Relaxed surfaces of BeO2Na2 (Ibam)

Miller indices refer to the conventional cell with roughly a = 5.0 Å, b = 9.1 Å, c = 4.5 Å. A slab's termination, or an adsorbate's site, needn't be the most stable one. Unless it was free, the lattice is the bulk crystal's, which may come from another functional.

A (010) slab (6 Be, 12 Na and 12 O atoms), relaxed in r2SCAN:
30
Lattice="4.4248 0 0 0 5.0525 0 0 0 26.6406" pbc="T T F"
Na 2.212 0.859 7.411
Na 0 4.194 7.411
O 0 1.604 7.937
O 2.212 3.448 7.937
Be 1.106 2.526 8.805
Be 3.319 2.526 8.805
O 2.212 1.638 9.661
O 0 3.414 9.661
Na 0 0.723 10.158
Na 2.212 4.33 10.158
Na 2.212 1.793 11.948
Na 0 3.26 11.948
O 0 0.897 12.455
O 2.212 4.155 12.455
Be 1.106 0 13.32
Be 3.319 0 13.32
O 2.212 0.897 14.185
O 0 4.155 14.185
Na 0 1.793 14.693
Na 2.212 3.26 14.693
Na 2.212 0.723 16.482
Na 0 4.33 16.482
O 0 1.638 16.98
O 2.212 3.414 16.98
Be 1.106 2.526 17.836
Be 3.319 2.526 17.836
O 2.212 1.604 18.704
O 0 3.448 18.704
Na 0 0.859 19.23
Na 2.212 4.194 19.23

A (121) slab (8 Be, 16 Na and 16 O atoms), relaxed in r2SCAN:
40
Lattice="5.6423 0 0 0.5271 6.6954 0 0 0 25.2808" pbc="T T F"
Na 4.257 5.907 7.443
Na 1.341 3.91 7.597
O 4.929 0.905 8.204
Be 4.295 2.274 8.152
O 4.949 3.729 8.444
O 2.789 2.536 8.551
Na 1.425 0.722 8.949
O 2.671 5.28 8.904
Be 3.449 3.898 9.194
Na 5.125 5.784 9.822
Na 1.146 3.254 10.178
Na 4.132 1.661 10.446
Be 2.604 5.385 10.575
O 3.399 3.924 10.869
O 2.739 0.038 11.264
O 1.105 5.482 11.286
O 0.424 1.636 11.669
Be 1.215 0.212 11.896
Na 5.238 3.828 12.251
Na 2.666 2.142 12.555
Na 5.065 6.451 12.712
Na 2.493 4.766 13.016
Be 0.347 1.686 13.371
O 1.137 0.262 13.598
O 4.464 1.861 14.002
O 0.984 3.112 13.981
O 4.332 4.669 14.398
Be 5.127 3.209 14.692
Na 3.072 0.237 14.821
Na 0.943 5.34 15.089
Na 2.606 2.81 15.445
Be 4.282 4.696 16.073
Na 0.137 1.176 16.318
O 5.06 3.314 16.363
O 4.942 6.058 16.716
O 2.781 4.865 16.823
O 2.274 0.994 17.063
Be 3.436 6.32 17.115
Na 0.748 4.683 17.67
Na 3.474 2.687 17.824

A (110) slab (6 Be, 12 Na and 12 O atoms), relaxed in r2SCAN:
30
Lattice="4.4248 0 0 2.2124 5.1905 0 0 0 28.1138" pbc="T T F"
Na 4.425 0.175 7.538
O 2.212 0.222 8.425
Na 4.425 3.088 8.79
O 2.212 3.993 9.343
Be 3.324 5.164 9.67
Be 5.526 5.164 9.67
O 4.425 1.184 9.981
Na 2.212 2.061 10.455
O 4.425 4.883 10.869
Na 4.425 2.772 11.823
Na 2.212 4.842 11.894
O 2.212 2.767 12.849
Na 2.212 0.392 13.16
O 4.425 1.265 13.699
Be 1.107 2.459 14.057
Be 3.318 2.459 14.057
O 4.425 3.653 14.415
Na 2.212 4.526 14.954
O 2.212 2.151 15.265
Na 2.212 0.077 16.22
Na 4.425 2.146 16.29
O 4.425 0.035 17.245
Na 2.212 2.858 17.659
O 4.425 3.735 18.133
Be 3.314 4.944 18.444
Be 5.536 4.944 18.444
O 2.212 0.925 18.77
Na 4.425 1.831 19.324
O 2.212 4.696 19.689
Na 4.425 4.744 20.576

A (101) slab (8 Be, 16 Na and 16 O atoms), relaxed in r2SCAN:
40
Lattice="5.6423 0 0 -1.6452 5.3972 0 0 0 27.1646" pbc="T T F"
Na -0.736 4.374 7.407
O 1.098 3.148 7.62
Na 2.495 1.319 7.934
Be 2.33 3.884 8.004
O 2.707 5.376 8.056
Na -0.348 1.901 8.755
O 3.398 3.25 9.062
Be 3.508 4.903 9.427
O 1.014 0.141 9.604
Na 1.011 4.023 9.946
Na 2.748 1.463 10.642
O 2.862 5.365 10.872
Be 0.383 0.654 11.058
O 0.516 2.268 11.365
Na 4.235 3.517 11.425
O 1.163 0.127 12.462
Na 1.437 4.264 12.465
Be 1.297 1.769 12.737
O 2.817 2.392 12.969
Na 4.595 0.936 13.096
Na -1.125 3.749 14.068
O 0.653 2.293 14.196
Be 2.173 2.916 14.427
Na 2.033 0.422 14.699
O 2.307 4.558 14.702
Na 4.877 1.168 15.74
O 2.955 2.418 15.8
Be 3.087 4.031 16.106
O -1.037 4.717 16.292
Na 0.722 3.222 16.523
Na 2.459 0.662 17.219
O 2.457 4.544 17.56
Be 3.96 5.179 17.737
O 0.072 1.436 18.103
Na 3.818 2.784 18.41
O -0.882 4.706 19.109
Be 1.14 0.801 19.161
Na 0.975 3.367 19.23
O 2.372 1.537 19.544
Na 4.206 0.311 19.758
